Relaxed surfaces of LiO2Al7N6 (Pmc21)

Miller indices refer to the conventional cell with roughly a = 3.1 Å, b = 21.5 Å, c = 5.0 Å. A slab's termination, or an adsorbate's site, needn't be the most stable one. Unless it was free, the lattice is the bulk crystal's, which may come from another functional.

A (100) slab (56 Al, 8 Li, 48 N and 16 O atoms), relaxed in r2SCAN with the first 64 atoms held:
128
Lattice="4.9647 0 0 0 21.5142 0 0 0 24.8698" pbc="T T F"
Li 4.86 0.897 10.119
O 2.827 1.014 10.119
N 0.524 4.468 10.119
Al 2.421 4.461 10.119
N 3.007 6.254 10.119
Al 4.904 6.26 10.119
N 0.525 9.863 10.119
Al 2.421 9.859 10.119
N 3.007 11.652 10.119
Al 4.903 11.656 10.119
N 0.525 15.26 10.119
Al 2.421 15.254 10.119
N 3.006 17.047 10.119
Al 4.904 17.054 10.119
O 0.344 20.5 10.119
Li 2.378 20.618 10.119
Al 2.344 1.79 11.663
O 0.563 1.9 11.663
N 3.009 3.551 11.663
Al 4.897 3.564 11.663
N 0.525 7.165 11.663
Al 2.421 7.16 11.663
N 3.007 8.953 11.663
Al 4.903 8.958 11.663
N 0.525 12.561 11.663
Al 2.421 12.557 11.663
N 3.007 14.349 11.663
Al 4.903 14.354 11.663
N 0.527 17.964 11.663
Al 2.414 17.95 11.663
O 3.045 19.614 11.663
Al 4.827 19.724 11.663
Li 4.86 0.897 13.207
O 2.827 1.014 13.207
N 0.524 4.468 13.207
Al 2.421 4.461 13.207
N 3.007 6.254 13.207
Al 4.904 6.26 13.207
N 0.525 9.863 13.207
Al 2.421 9.859 13.207
N 3.007 11.652 13.207
Al 4.903 11.656 13.207
N 0.525 15.26 13.207
Al 2.421 15.254 13.207
N 3.006 17.047 13.207
Al 4.904 17.054 13.207
O 0.344 20.5 13.207
Li 2.378 20.618 13.207
Al 2.344 1.79 14.751
O 0.563 1.9 14.751
N 3.009 3.551 14.751
Al 4.897 3.564 14.751
N 0.525 7.165 14.751
Al 2.421 7.16 14.751
N 3.007 8.953 14.751
Al 4.903 8.958 14.751
N 0.525 12.561 14.751
Al 2.421 12.557 14.751
N 3.007 14.349 14.751
Al 4.903 14.354 14.751
N 0.527 17.964 14.751
Al 2.414 17.95 14.751
O 3.045 19.614 14.751
Al 4.827 19.724 14.751
N 0.573 4.472 7.043
N 3.047 6.249 7.036
N 0.566 9.867 7.034
N 3.048 11.647 7.034
N 0.565 15.265 7.036
N 3.055 17.042 7.043
Li 4.833 0.754 7.069
Li 2.35 20.76 7.069
O 3.01 0.948 7.187
Al 2.341 4.593 7.206
Al 4.814 6.088 7.203
Al 2.333 10.012 7.196
Al 4.816 11.503 7.196
Al 2.332 15.426 7.203
Al 4.823 16.921 7.206
O 0.528 20.567 7.187
Al 2.371 1.75 8.532
Al 4.908 3.517 8.503
Al 2.431 7.158 8.508
Al 4.913 8.945 8.509
Al 2.431 12.57 8.509
Al 4.913 14.357 8.508
Al 2.426 17.997 8.503
Al 4.854 19.764 8.532
O 0.6 1.908 8.6
N 3.026 3.563 8.58
N 0.535 7.171 8.564
N 3.018 8.953 8.562
N 0.535 12.561 8.562
N 3.018 14.343 8.564
N 0.544 17.951 8.58
O 3.083 19.606 8.6
Li 4.832 0.874 16.261
O 2.817 0.969 16.285
N 0.542 4.443 16.342
Al 2.441 4.473 16.33
N 3.024 6.24 16.336
Al 4.923 6.265 16.342
N 0.542 9.86 16.329
Al 2.44 9.866 16.344
Al 4.923 11.648 16.344
N 3.024 11.654 16.329
Al 2.441 15.249 16.342
N 0.541 15.274 16.336
Al 4.923 17.041 16.33
N 3.024 17.071 16.342
O 0.335 20.545 16.285
Li 2.35 20.64 16.261
Al 2.274 1.926 17.637
Al 4.756 19.588 17.637
Al 4.789 3.419 17.662
Al 2.331 7.326 17.674
Al 4.817 8.799 17.674
Al 2.334 12.716 17.674
Al 4.813 14.189 17.674
Al 2.306 18.096 17.662
N 3.033 3.511 17.844
N 0.565 7.154 17.848
N 3.05 8.953 17.846
N 0.568 12.562 17.846
N 3.047 14.36 17.848
N 0.551 18.003 17.844
O 0.577 1.87 17.926
O 3.059 19.644 17.926

A (032) slab (70 Al, 10 Li, 60 N and 20 O atoms), relaxed in r2SCAN with the first 60 atoms held:
160
Lattice="3.0885 0 0 0 45.5334 0 0 0 25.6503" pbc="T T F"
O 0 1.168 10.836
N 0 8.632 10.839
Al 0 6.746 10.871
Al 0 14.356 10.864
O 1.544 23.026 10.919
N 1.544 15.404 11.122
Li 1.544 21.073 11.12
Al 1.544 28.662 11.166
N 0 29.709 11.424
N 0 37.31 11.42
Al 0 42.984 11.381
Al 0 35.424 11.452
O 1.544 43.876 11.583
N 1.544 6.082 11.722
Al 1.544 11.806 11.746
Al 1.544 4.195 11.754
N 0 12.854 12.004
Al 0 18.564 12.027
Al 0 26.113 12.041
O 0 20.343 12.079
N 1.544 27.16 12.305
Al 1.544 32.875 12.334
N 1.544 34.761 12.302
Al 1.544 40.486 12.327
Al 0 1.647 12.556
N 0 3.528 12.608
Al 0 9.257 12.629
N 0 41.538 12.585
N 1.544 10.304 12.887
Al 1.544 16.019 12.916
N 1.544 17.904 12.882
Li 1.544 23.58 12.88
O 0 24.747 13.182
Al 0 30.325 13.217
N 0 32.211 13.185
Al 0 37.935 13.21
O 1.544 1.071 13.265
Al 1.544 6.708 13.512
N 1.544 38.983 13.468
Li 1.544 44.652 13.466
Al 0 21.03 13.727
N 0 7.755 13.77
Al 0 13.47 13.798
N 0 15.355 13.765
O 1.544 21.921 13.929
Al 1.544 27.774 14.1
N 1.544 29.661 14.067
Al 1.544 35.385 14.092
Al 0 4.158 14.387
N 0 36.432 14.35
Al 0 42.143 14.373
O 0 43.922 14.425
N 1.544 12.806 14.648
N 1.544 5.205 14.651
Al 1.544 10.92 14.68
Al 1.544 18.531 14.673
N 0 19.584 14.931
Al 0 25.225 14.901
N 0 27.106 14.954
Al 0 32.835 14.975
N 1.544 4.513 6.979
Al 1.544 2.814 7.314
Al 1.544 10.355 7.345
N 0 11.178 7.327
O 0 18.812 7.437
N 1.544 33.246 7.543
N 1.544 25.498 7.619
Al 0 17.16 7.696
Al 0 24.656 7.694
N 0 1.881 7.896
Al 1.544 31.552 7.874
N 0 39.933 7.921
Al 1.544 39.097 7.97
Al 0 0.093 8.097
N 1.544 8.662 8.128
Al 0 7.702 8.216
Al 1.544 14.455 8.217
N 1.544 16.312 8.192
N 0 30.598 8.4
O 1.544 44.877 8.422
Li 1.544 22.046 8.465
O 0 23.105 8.526
Al 1.544 5.11 8.67
N 1.544 37.384 8.713
Al 0 28.861 8.814
Al 0 36.429 8.818
Li 1.544 43.026 8.888
Al 0 11.892 9.045
N 0 13.771 9.019
Al 0 19.515 9.027
N 0 6.153 9.083
Al 1.544 33.829 9.236
O 1.544 20.387 9.29
N 1.544 28.058 9.322
Al 1.544 26.16 9.362
N 0 34.859 9.656
Al 0 40.589 9.66
O 0 42.358 9.705
Al 0 2.596 9.763
N 1.544 3.595 9.92
N 1.544 11.21 9.899
Al 1.544 9.356 10.088
Al 1.544 16.941 10.09
N 0 17.979 10.184
N 0 25.504 10.205
Al 0 23.615 10.289
Al 0 31.292 10.359
N 1.544 32.284 10.484
N 1.544 39.886 10.477
Al 1.544 38.043 10.694
Li 1.544 0.071 10.909
N 1.544 33.831 15.165
N 1.544 41.457 15.154
Li 1.544 1.634 15.32
Al 1.544 39.604 15.318
O 0 2.733 15.429
O 1.544 24.524 15.418
N 0 10.243 15.47
Al 0 8.365 15.602
Al 0 16.041 15.572
Li 1.544 22.673 15.671
N 1.544 17.032 15.769
Al 1.544 30.063 15.95
N 0 31.194 16.073
N 0 38.876 16.089
Al 0 44.524 16.096
Al 0 36.986 16.217
O 1.544 45.465 16.261
N 1.544 7.656 16.4
Al 1.544 5.756 16.51
Al 1.544 13.354 16.469
N 0 14.461 16.662
O 0 22.208 16.675
Al 0 20.386 16.792
Al 0 27.511 16.83
N 1.544 36.296 16.884
N 1.544 28.553 16.963
Al 1.544 34.499 17.099
Al 1.544 42.153 17.147
Al 0 3.231 17.209
N 0 5.052 17.164
N 0 43.113 17.203
N 1.544 19.612 17.401
Al 0 10.923 17.453
N 1.544 11.898 17.501
O 0 25.873 17.548
Al 1.544 17.797 17.652
Al 0 23.703 17.739
Al 0 31.963 17.716
N 0 33.697 17.75
Al 0 39.78 17.723
O 1.544 2.504 17.782
Li 1.544 0.724 17.921
Al 1.544 8.561 18.025
N 1.544 40.533 18.073
Al 0 15.263 18.292
N 0 17.001 18.32
N 0 9.32 18.385
O 1.544 23.793 18.508
Li 1.544 25.669 18.49

A (032) slab (70 Al, 10 Li, 60 N and 20 O atoms), relaxed in r2SCAN with the first 60 atoms held:
160
Lattice="3.0885 0 0 0 45.5334 0 0 0 25.6503" pbc="T T F"
O 0 1.168 10.836
N 0 8.632 10.839
Al 0 6.746 10.871
Al 0 14.356 10.864
O 1.544 23.026 10.919
N 1.544 15.404 11.122
Li 1.544 21.073 11.12
Al 1.544 28.662 11.166
N 0 29.709 11.424
N 0 37.31 11.42
Al 0 42.984 11.381
Al 0 35.424 11.452
O 1.544 43.876 11.583
N 1.544 6.082 11.722
Al 1.544 11.806 11.746
Al 1.544 4.195 11.754
N 0 12.854 12.004
Al 0 18.564 12.027
Al 0 26.113 12.041
O 0 20.343 12.079
N 1.544 27.16 12.305
Al 1.544 32.875 12.334
N 1.544 34.761 12.302
Al 1.544 40.486 12.327
Al 0 1.647 12.556
N 0 3.528 12.608
Al 0 9.257 12.629
N 0 41.538 12.585
N 1.544 10.304 12.887
Al 1.544 16.019 12.916
N 1.544 17.904 12.882
Li 1.544 23.58 12.88
O 0 24.747 13.182
Al 0 30.325 13.217
N 0 32.211 13.185
Al 0 37.935 13.21
O 1.544 1.071 13.265
Al 1.544 6.708 13.512
N 1.544 38.983 13.468
Li 1.544 44.652 13.466
Al 0 21.03 13.727
N 0 7.755 13.77
Al 0 13.47 13.798
N 0 15.355 13.765
O 1.544 21.921 13.929
Al 1.544 27.774 14.1
N 1.544 29.661 14.067
Al 1.544 35.385 14.092
Al 0 4.158 14.387
N 0 36.432 14.35
Al 0 42.143 14.373
O 0 43.922 14.425
N 1.544 12.806 14.648
N 1.544 5.205 14.651
Al 1.544 10.92 14.68
Al 1.544 18.531 14.673
N 0 19.584 14.931
Al 0 25.225 14.901
N 0 27.106 14.954
Al 0 32.835 14.975
N 1.544 4.521 6.982
Al 1.544 2.811 7.308
Al 1.544 10.353 7.345
N 0 11.177 7.328
O 0 18.81 7.436
N 1.544 33.245 7.544
N 1.544 25.499 7.619
Al 0 17.157 7.694
Al 0 24.656 7.694
N 0 1.895 7.885
Al 1.544 31.55 7.876
N 0 39.925 7.921
Al 0 0.084 8
Al 1.544 39.095 7.967
N 1.544 8.659 8.126
Al 0 7.697 8.211
Al 1.544 14.454 8.216
N 1.544 16.31 8.192
N 0 30.598 8.4
Li 1.544 22.045 8.463
O 0 23.106 8.526
O 1.544 44.932 8.506
Al 1.544 5.105 8.684
N 1.544 37.381 8.715
Al 0 28.86 8.814
Al 0 36.43 8.82
Li 1.544 43.07 8.914
Al 0 11.891 9.045
N 0 13.77 9.018
Al 0 19.513 9.026
N 0 6.153 9.085
Al 1.544 33.83 9.238
O 1.544 20.386 9.289
N 1.544 28.058 9.322
Al 1.544 26.159 9.362
N 0 34.857 9.656
Al 0 40.593 9.655
O 0 42.357 9.706
Al 0 2.58 9.758
N 1.544 3.594 9.919
N 1.544 11.209 9.9
Al 1.544 9.354 10.086
Al 1.544 16.941 10.089
N 0 17.98 10.185
N 0 25.504 10.206
Al 0 23.614 10.288
Al 0 31.291 10.361
N 1.544 32.283 10.484
N 1.544 39.887 10.478
Al 1.544 38.046 10.691
Li 1.544 0.045 10.771
N 1.544 33.831 15.164
N 1.544 41.456 15.159
Li 1.544 1.631 15.292
Al 1.544 39.601 15.316
O 0 2.736 15.436
O 1.544 24.524 15.418
N 0 10.244 15.471
Al 0 8.367 15.6
Al 0 16.041 15.573
Li 1.544 22.674 15.671
N 1.544 17.032 15.768
Al 1.544 30.063 15.951
N 0 31.194 16.072
N 0 38.876 16.09
Al 0 44.527 16.093
Al 0 36.985 16.216
O 1.544 45.466 16.267
N 1.544 7.659 16.4
Al 1.544 5.761 16.506
Al 1.544 13.355 16.469
N 0 14.462 16.662
O 0 22.211 16.675
Al 0 20.39 16.79
Al 0 27.511 16.829
N 1.544 36.294 16.881
N 1.544 28.553 16.963
Al 1.544 34.495 17.097
Al 1.544 42.146 17.141
Al 0 3.233 17.211
N 0 5.057 17.161
N 0 43.108 17.196
N 1.544 19.612 17.396
Al 0 10.925 17.453
N 1.544 11.899 17.501
O 0 25.872 17.546
Al 1.544 17.795 17.649
Al 0 23.708 17.738
Al 0 31.961 17.718
N 0 33.696 17.746
Al 0 39.777 17.725
O 1.544 2.515 17.794
Li 1.544 0.738 17.918
Al 1.544 8.564 18.025
N 1.544 40.531 18.076
Al 0 15.262 18.295
N 0 17.002 18.318
N 0 9.322 18.386
O 1.544 23.795 18.508
Li 1.544 25.671 18.491

A (141) slab (70 Al, 10 Li, 60 N and 20 O atoms), relaxed in r2SCAN with the first 56 atoms held:
160
Lattice="5.847 0 0 0.6786 23.9353 0 0 0 25.829" pbc="T T F"
O 6.002 22.369 10.727
O 0.478 1.578 10.93
N 1.26 4.469 10.858
N 2.077 7.468 10.862
N 2.893 10.468 10.866
N 3.708 13.467 10.869
N 4.524 16.468 10.874
N 5.342 19.473 10.881
Al 4.777 21.209 11.337
Li 4.943 0.255 11.352
Al 5.789 3.219 11.359
Al 0.764 6.215 11.366
Al 1.579 9.215 11.369
Al 2.395 12.215 11.373
Al 3.211 15.215 11.377
Al 4.027 18.216 11.382
Al 1.991 1.066 11.727
Li 1.882 22.004 11.744
Al 2.872 4.024 11.756
Al 3.687 7.025 11.76
Al 4.503 10.025 11.764
Al 5.318 13.025 11.768
Al 6.135 16.024 11.772
Al 1.097 19.023 11.771
N 2.555 2.495 12.815
N 3.369 5.5 12.82
N 4.185 8.501 12.824
N 5.001 11.501 12.828
N 5.816 14.5 12.832
N 0.784 17.5 12.835
O 1.633 20.373 12.8
O 2.263 23.618 12.795
O 4.371 21.22 13.085
N 5.476 3.32 13.215
N 0.446 6.319 13.219
N 1.261 9.318 13.223
N 2.077 12.318 13.227
N 2.893 15.319 13.231
N 3.71 18.323 13.238
O 4.693 0.429 13.287
Al 4.158 2.07 13.717
Al 4.98 5.066 13.723
Al 5.795 8.066 13.726
Al 0.763 11.066 13.73
Al 1.579 14.066 13.734
Al 2.395 17.067 13.739
Al 3.146 20.059 13.694
Li 3.99 23.041 13.709
Al 1.24 2.874 14.113
Al 2.055 5.876 14.117
Al 2.871 8.876 14.121
Al 3.687 11.875 14.125
Al 4.503 14.875 14.129
Al 5.313 17.874 14.128
Li 6.098 20.855 14.102
Al 1.038 23.852 14.085
Li 5.552 0.336 7.317
Al 3.776 15.047 7.265
Al 2.949 12.136 7.387
Al 4.544 18.011 7.431
Al 5.393 21.036 7.537
Al 1.154 6.095 7.632
Al 2.036 9.045 7.612
N 0.781 7.845 7.789
O 5.209 22.663 7.874
N 1.845 10.806 8.015
N 4.256 19.717 7.999
N 5.939 4.794 8.082
N 2.651 13.794 8.088
N 3.444 16.713 8.074
O 4.904 1.534 8.377
N 2.771 5.576 8.415
N 3.638 8.649 8.425
N 4.521 11.669 8.406
N 5.346 14.63 8.421
N 6.129 17.607 8.427
N 1.099 20.651 8.467
O 1.931 23.575 8.461
O 2.197 2.602 8.702
Li 0.796 1.397 9.013
Al 1.547 4.133 9.02
Li 3.665 23.428 9.015
Al 4.482 4.95 9.111
Al 5.396 8.191 9.142
Al 0.786 22.526 9.077
Al 3.489 10.343 9.161
Al 0.37 11.204 9.201
Al 4.251 13.354 9.153
Al 1.18 14.176 9.225
Al 5.049 16.278 9.156
Al 1.99 17.138 9.226
Al 5.954 19.28 9.194
Al 2.791 20.202 9.212
Al 3.009 7.132 9.313
Al 3.701 2.082 9.413
N 4.825 6.727 10.241
N 5.8 9.684 10.292
N 0.78 12.671 10.343
N 2.383 18.652 10.329
N 4.195 3.657 10.447
N 1.586 15.662 10.362
O 3.308 21.429 10.357
O 3.258 0.754 10.573
N 2.553 7.344 15.149
N 3.366 10.351 15.145
N 4.18 13.359 15.146
O 5.852 19.278 15.107
O 0.744 22.398 15.078
N 0.854 1.295 15.205
N 1.726 4.333 15.162
N 4.993 16.383 15.164
O 2.765 20.134 15.428
N 3.79 2.153 15.576
N 4.659 5.139 15.579
N 5.467 8.158 15.564
N 0.431 11.176 15.563
N 1.246 14.191 15.566
N 2.058 17.228 15.574
O 3.726 23.199 15.858
Al 2.462 0.991 16.046
Al 1.537 18.957 15.995
Li 2.385 21.822 16.026
Al 3.334 3.944 16.111
Al 4.181 6.899 16.105
Al 4.996 9.905 16.102
Al 5.809 12.917 16.109
Al 0.791 15.917 16.125
Al 5.415 22.672 16.288
Al 5.339 1.772 16.54
Al 1.207 7.7 16.539
Al 2.024 10.725 16.529
Al 2.844 13.744 16.541
Al 3.641 16.741 16.522
Al 0.391 4.681 16.567
Li 4.412 19.816 16.581
N 4.958 0.126 17.526
N 0.224 3.075 17.51
N 0.966 6.147 17.496
N 1.764 9.176 17.481
N 2.581 12.193 17.481
N 3.38 15.225 17.471
O 4.161 18.186 17.458
O 4.875 21.586 17.565
O 0.99 19.15 17.68
N 3.766 7.015 17.93
N 4.58 10.039 17.926
N 5.39 13.077 17.929
N 6.196 16.13 17.931
Al 3.853 23.121 17.947
N 2.197 0.878 17.996
N 3.038 3.984 17.965
Al 5.755 17.827 17.98
Al 4.985 14.813 18.141
Al 1.822 2.727 18.167
Al 2.568 5.707 18.17
Al 3.365 8.744 18.162
Al 4.185 11.77 18.161
O 2.219 22.283 18.244
Al 1.393 23.81 18.212
Li 0.794 20.864 18.296

A (012) slab (70 Al, 10 Li, 60 N and 20 O atoms), relaxed in r2SCAN with the first 68 atoms held:
160
Lattice="3.0885 0 0 0 43.3139 0 0 0 27.7039" pbc="T T F"
Al 1.544 37.088 11.241
Al 0 14.537 11.343
O 0 41.491 11.361
N 0 18.19 11.514
Al 0 34.408 11.55
N 1.544 38.936 11.616
Al 1.544 11.856 11.653
N 1.544 15.504 11.822
Al 1.544 31.728 11.859
N 0 36.256 11.927
Al 0 9.176 11.962
N 0 12.823 12.132
Al 0 29.048 12.168
N 1.544 33.576 12.236
Al 1.544 6.496 12.272
N 1.544 10.142 12.441
Al 1.544 26.366 12.478
N 0 30.896 12.545
Al 0 3.817 12.574
Al 0 23.704 12.708
Li 1.544 1.163 12.844
N 0 7.463 12.75
N 1.544 28.215 12.854
Li 1.544 21.039 13.049
N 1.544 4.783 13.058
Al 0 41.804 13.118
N 0 25.529 13.166
O 1.544 22.988 13.276
O 0 2.237 13.391
Al 0 18.393 13.391
Al 1.544 39.16 13.5
O 1.544 42.63 13.508
Al 1.544 15.716 13.707
O 0 20.118 13.827
Al 0 36.478 13.809
Al 0 13.036 14.016
N 0 40.132 13.98
N 1.544 17.563 14.082
Al 1.544 33.798 14.119
Al 1.544 10.356 14.325
N 1.544 37.445 14.288
N 0 14.884 14.393
Al 0 31.118 14.428
Al 0 7.675 14.634
N 0 34.764 14.598
N 1.544 12.204 14.702
Al 1.544 28.438 14.738
Al 1.544 4.993 14.944
N 1.544 32.084 14.907
N 0 9.524 15.011
Al 0 25.759 15.04
Al 0 2.332 15.174
N 0 29.404 15.216
N 1.544 6.842 15.32
Li 1.544 23.105 15.31
N 1.544 26.724 15.524
Li 1.544 42.98 15.515
N 0 4.157 15.632
Al 0 20.432 15.584
O 1.544 1.616 15.742
O 0 24.178 15.857
Al 0 40.335 15.857
Al 1.544 17.788 15.966
O 1.544 21.258 15.974
Al 1.544 37.657 16.173
Al 0 15.106 16.275
O 0 42.06 16.293
N 0 18.759 16.446
Al 0 8.643 7.316
Al 1.544 5.832 7.455
N 1.544 9.453 7.494
Al 0 3.258 7.602
N 0 6.812 7.717
Li 1.544 0.586 8.111
Li 1.544 20.155 8.072
Al 0 41.113 8.093
N 1.544 4.159 8.188
O 0 1.665 8.398
Al 0 17.822 8.404
O 1.544 41.994 8.376
Al 0 35.888 8.732
Al 1.544 38.625 8.72
Al 1.544 15.137 8.787
O 0 19.554 8.907
Al 0 12.523 9.117
N 1.544 16.975 9.105
N 0 39.557 9.111
Al 1.544 9.806 9.323
Al 0 30.549 9.339
Al 1.544 33.257 9.326
N 1.544 36.867 9.284
N 0 14.336 9.454
N 0 34.199 9.62
Al 0 7.109 9.732
N 1.544 11.659 9.687
N 1.544 31.513 9.9
N 0 8.961 10.021
Al 0 25.118 10.011
Al 1.544 27.887 10.043
Al 1.544 4.396 10.081
Al 0 1.762 10.211
N 0 28.843 10.205
N 1.544 6.264 10.338
N 1.544 26.136 10.502
O 1.544 1.007 10.687
N 0 3.56 10.697
Al 0 19.855 10.689
Li 1.544 22.565 10.673
Li 1.544 42.392 10.681
O 0 23.597 10.913
O 1.544 20.711 10.982
Al 0 39.774 11.027
Al 1.544 17.213 11.078
N 1.544 39.489 16.435
Al 0 34.956 16.513
Al 1.544 12.424 16.641
N 1.544 16.065 16.653
Al 1.544 32.25 16.847
N 0 36.799 16.787
Al 0 9.73 16.946
N 0 13.389 16.992
N 1.544 34.107 17.136
Al 0 29.641 17.214
Al 1.544 7.042 17.255
N 1.544 10.692 17.313
N 0 31.458 17.363
Al 1.544 26.945 17.463
Al 0 4.293 17.557
N 0 8.001 17.627
N 1.544 28.762 17.636
Al 0 24.2 17.686
Li 1.544 1.637 17.811
N 1.544 5.29 17.903
N 0 26.061 17.873
Al 0 42.39 18.081
O 0 2.671 18.198
O 1.544 23.546 18.18
O 1.544 43.172 18.339
Al 0 19.083 18.353
Al 1.544 39.675 18.397
Al 1.544 16.284 18.609
N 0 40.615 18.632
N 1.544 18.124 18.708
Li 1.544 21.745 18.689
O 0 20.728 18.772
Al 0 37.004 18.82
Al 1.544 34.591 18.934
Al 0 13.605 18.97
N 1.544 37.939 18.975
N 0 15.429 19.07
Al 1.544 10.898 19.284
N 1.544 12.722 19.379
N 0 35.258 19.44
Al 0 8.191 19.6
N 0 10.018 19.703
Al 1.544 5.493 19.897
Al 0 2.687 20.028
N 1.544 7.31 20.019
N 0 4.571 20.168
O 1.544 2.13 20.557

A (012) slab (70 Al, 10 Li, 60 N and 20 O atoms), relaxed in r2SCAN with the first 68 atoms held:
160
Lattice="3.0885 0 0 0 43.3139 0 0 0 27.7039" pbc="T T F"
Al 1.544 37.088 11.241
Al 0 14.537 11.343
O 0 41.491 11.361
N 0 18.19 11.514
Al 0 34.408 11.55
N 1.544 38.936 11.616
Al 1.544 11.856 11.653
N 1.544 15.504 11.822
Al 1.544 31.728 11.859
N 0 36.256 11.927
Al 0 9.176 11.962
N 0 12.823 12.132
Al 0 29.048 12.168
N 1.544 33.576 12.236
Al 1.544 6.496 12.272
N 1.544 10.142 12.441
Al 1.544 26.366 12.478
N 0 30.896 12.545
Al 0 3.817 12.574
Al 0 23.704 12.708
Li 1.544 1.163 12.844
N 0 7.463 12.75
N 1.544 28.215 12.854
Li 1.544 21.039 13.049
N 1.544 4.783 13.058
Al 0 41.804 13.118
N 0 25.529 13.166
O 1.544 22.988 13.276
O 0 2.237 13.391
Al 0 18.393 13.391
Al 1.544 39.16 13.5
O 1.544 42.63 13.508
Al 1.544 15.716 13.707
O 0 20.118 13.827
Al 0 36.478 13.809
Al 0 13.036 14.016
N 0 40.132 13.98
N 1.544 17.563 14.082
Al 1.544 33.798 14.119
Al 1.544 10.356 14.325
N 1.544 37.445 14.288
N 0 14.884 14.393
Al 0 31.118 14.428
Al 0 7.675 14.634
N 0 34.764 14.598
N 1.544 12.204 14.702
Al 1.544 28.438 14.738
Al 1.544 4.993 14.944
N 1.544 32.084 14.907
N 0 9.524 15.011
Al 0 25.759 15.04
Al 0 2.332 15.174
N 0 29.404 15.216
N 1.544 6.842 15.32
Li 1.544 23.105 15.31
N 1.544 26.724 15.524
Li 1.544 42.98 15.515
N 0 4.157 15.632
Al 0 20.432 15.584
O 1.544 1.616 15.742
O 0 24.178 15.857
Al 0 40.335 15.857
Al 1.544 17.788 15.966
O 1.544 21.258 15.974
Al 1.544 37.657 16.173
Al 0 15.106 16.275
O 0 42.06 16.293
N 0 18.759 16.446
Al 1.544 5.801 7.327
Al 0 8.622 7.301
N 1.544 9.457 7.484
Al 0 3.307 7.63
N 0 6.804 7.71
Al 0 41.059 8.039
Li 1.544 0.576 8.091
N 1.544 4.174 8.21
O 1.544 41.964 8.243
Li 1.544 20.309 8.332
O 0 1.681 8.357
Al 0 17.652 8.434
Al 1.544 15.23 8.644
Al 1.544 38.631 8.637
O 0 19.427 8.765
Al 0 35.886 8.798
N 0 39.552 9.117
N 1.544 16.997 9.239
Al 1.544 33.241 9.242
Al 1.544 9.765 9.313
Al 0 12.527 9.347
N 1.544 36.87 9.27
N 0 14.327 9.367
Al 0 30.574 9.36
N 0 34.193 9.623
Al 0 7.082 9.701
N 1.544 11.637 9.702
N 1.544 31.515 9.92
N 0 8.955 10.021
Al 0 25.105 9.994
Al 1.544 27.882 10.042
Al 1.544 4.408 10.086
Al 0 1.768 10.178
N 0 28.844 10.195
N 1.544 6.269 10.353
N 1.544 26.13 10.504
O 1.544 0.999 10.641
Al 0 19.777 10.566
Li 1.544 22.58 10.61
N 0 3.557 10.697
O 1.544 20.673 10.741
Li 1.544 42.392 10.711
O 0 23.589 10.92
Al 0 39.767 11.013
Al 1.544 17.216 11.115
N 1.544 39.487 16.44
Al 0 34.956 16.508
N 1.544 16.064 16.645
Al 1.544 12.423 16.651
Al 1.544 32.252 16.844
N 0 36.799 16.788
Al 0 9.728 16.949
N 0 13.387 16.981
N 1.544 34.108 17.138
Al 0 29.639 17.203
Al 1.544 7.037 17.253
N 1.544 10.689 17.308
N 0 31.458 17.358
Al 1.544 26.939 17.476
Al 0 4.299 17.552
N 0 7.997 17.627
N 1.544 28.76 17.627
Al 0 24.196 17.685
Li 1.544 1.65 17.826
N 1.544 5.292 17.913
N 0 26.053 17.88
Al 0 42.401 18.077
O 0 2.687 18.213
O 1.544 23.541 18.173
O 1.544 43.182 18.333
Al 0 19.074 18.356
Al 1.544 39.689 18.412
Al 1.544 16.288 18.615
N 0 40.631 18.637
N 1.544 18.122 18.723
O 0 20.73 18.738
Li 1.544 21.733 18.651
Al 0 37.011 18.807
Al 1.544 34.6 18.932
Al 0 13.605 18.965
N 1.544 37.947 18.974
N 0 15.427 19.057
Al 1.544 10.9 19.285
N 1.544 12.724 19.37
N 0 35.266 19.439
Al 0 8.194 19.602
N 0 10.02 19.702
Al 1.544 5.49 19.892
Al 0 2.69 20.046
N 1.544 7.311 20.02
N 0 4.575 20.2
O 1.544 2.119 20.559
